Relaxed point defects in Ga3BN4 (Cm)

Each is one defect in a periodic cell, named by the atoms that it adds and removes. Nearby atoms may have rearranged, and its site needn't be the most stable one. Unless it was free, the lattice is the bulk crystal's, which may come from another functional.

B in place of one N atom (B11Ga30N39, charge -2), loosely relaxed in r2SCAN:
80
Lattice="3.1672 -7.6124 4.6929 3.1672 7.6124 4.6929 -4.7874 0 9.3769" pbc="T T T"
N -0.377 -0.004 1.821
Ga 1.292 -3.039 2.698
Ga 1.276 0.003 2.729
Ga 1.286 3.02 2.72
N 1.321 -1.535 3.932
N 1.397 1.515 3.94
N 1.35 4.568 3.899
N 1.301 -4.521 3.983
Ga 3.139 -4.597 4.682
Ga 3.097 -1.604 4.678
Ga -2.371 -0.015 4.674
B 0.102 -1.597 4.94
B 0.135 1.547 4.962
N 0.176 -2.986 5.931
N 0.19 0.033 5.914
N 0.218 2.987 5.898
N 2.808 -4.578 6.52
N 2.793 -1.532 6.512
N -2.754 0.04 6.549
N 2.833 1.505 6.518
N 2.807 4.558 6.507
Ga 1.815 0.003 6.937
Ga 1.831 3.028 6.945
Ga 1.784 -6.094 6.968
Ga 1.81 -3.056 6.953
Ga 1.801 6.08 6.967
Ga -1.128 -3.004 7.421
Ga 4.44 -1.536 7.383
Ga -1.113 0.02 7.415
Ga 4.455 1.615 7.435
Ga -1.083 3.012 7.387
N -1.051 -4.476 8.639
N -1.059 -1.479 8.618
N 4.518 0.018 8.577
N -1.054 1.514 8.632
N -1.061 4.477 8.603
N 1.913 -6.081 8.924
N 1.861 -3.037 8.895
N 1.849 0.005 8.899
N 1.84 3.039 8.907
N 1.901 6.05 8.93
Ga 0.779 -4.584 9.358
Ga 0.761 -1.529 9.356
Ga 0.76 1.53 9.382
Ga 0.746 4.576 9.361
B 3.281 -2.969 9.582
B -2.295 -1.483 9.649
B 3.264 0.004 9.567
B -2.296 1.511 9.643
B 3.253 2.996 9.633
N 3.378 -1.583 10.504
N 3.348 1.594 10.544
N -2.229 -2.831 10.56
N -2.225 0.043 10.571
N -2.224 3.022 10.56
N 0.469 -4.536 11.182
N 0.405 -1.541 11.16
N 0.377 1.557 11.19
N 0.404 4.59 11.194
Ga -0.578 -6.025 11.613
Ga -0.588 -3.052 11.598
Ga -0.552 -0.007 11.621
Ga -0.581 3.07 11.639
Ga -0.588 6.124 11.585
Ga 2.069 -1.524 12.072
Ga 2.026 1.506 12.14
B 2.146 -0.025 13.34
N -0.55 -6.093 13.601
N -0.571 -3.099 13.57
N -0.592 -0.134 13.6
N -0.537 3.056 13.605
N -0.571 6.102 13.568
B 0.815 -0.501 14.124
Ga -1.535 1.489 14.08
Ga -1.621 4.571 14.058
B 0.865 -3.161 14.3
B 0.893 3.124 14.393
N 0.905 -1.679 15.224
N 0.96 2.126 15.556
Ga 1.544 0.003 18.753

B in place of one N atom (B11Ga30N39, charge -1, atomic moments summing to 0.7 μB), loosely relaxed in r2SCAN:
80
Lattice="3.1672 -7.6124 4.6929 3.1672 7.6124 4.6929 -4.7874 0 9.3769" pbc="T T T"
N -0.373 -0.004 1.818
Ga 1.289 -3.041 2.698
Ga 1.276 0.007 2.729
Ga 1.299 3.028 2.717
N 1.304 -1.531 3.929
N 1.398 1.52 3.939
N 1.35 4.568 3.903
N 1.303 -4.521 3.982
Ga 3.143 -4.595 4.676
Ga 3.081 -1.608 4.68
Ga -2.336 0.057 4.691
B 0.084 -1.579 4.932
B 0.143 1.56 4.961
N 0.167 -2.983 5.914
N 0.176 0.045 5.909
N 0.217 2.999 5.893
N 2.822 -4.561 6.513
N 2.785 -1.522 6.512
N -2.774 0.033 6.536
N 2.828 1.508 6.524
N 2.806 4.557 6.51
Ga 1.807 -3.051 6.946
Ga 1.804 0.011 6.937
Ga 1.828 3.029 6.949
Ga 1.824 -6.079 6.954
Ga 1.808 6.079 6.953
Ga -1.128 -3.011 7.416
Ga 4.426 -1.539 7.393
Ga -1.122 0.021 7.414
Ga 4.45 1.61 7.439
Ga -1.077 3.02 7.392
N -1.037 -4.509 8.636
N -1.068 -1.489 8.61
N 4.518 0.014 8.58
N -1.049 1.52 8.638
N -1.056 4.512 8.6
N 1.92 -6.053 8.912
N 1.862 -3.028 8.89
N 1.852 0.004 8.901
N 1.839 3.043 8.916
N 1.856 6.08 8.919
Ga 0.753 -1.525 9.339
Ga 0.796 -4.558 9.369
Ga 0.768 1.523 9.389
Ga 0.749 4.574 9.366
B 3.283 -2.98 9.583
B -2.3 -1.498 9.644
B 3.269 -0.015 9.561
B -2.295 1.514 9.642
B 3.256 3.022 9.634
N 3.377 -1.578 10.506
N -2.227 -2.862 10.552
N -2.224 0.038 10.572
N 3.366 1.592 10.558
N -2.207 3.023 10.557
N 0.39 -1.546 11.145
N 0.472 -4.542 11.189
N 0.419 1.518 11.225
N 0.402 4.575 11.197
Ga -0.585 -6.022 11.624
Ga -0.59 -3.061 11.601
Ga -0.572 -0.023 11.624
Ga -0.569 3.046 11.649
Ga -0.59 6.106 11.602
Ga 2.047 -1.541 12.02
Ga 2.099 1.544 12.102
B 2.117 -0.064 13.364
N -0.544 -6.094 13.602
N -0.57 -3.094 13.568
N -0.594 -0.134 13.609
N -0.534 3.048 13.608
N -0.571 6.094 13.573
Ga -1.544 1.493 14.087
Ga -1.623 4.562 14.06
B 0.778 -0.52 14.159
B 0.862 -3.152 14.305
B 0.886 3.114 14.403
N 0.899 -1.686 15.234
N 0.955 2.088 15.539
Ga 1.548 0.001 18.751
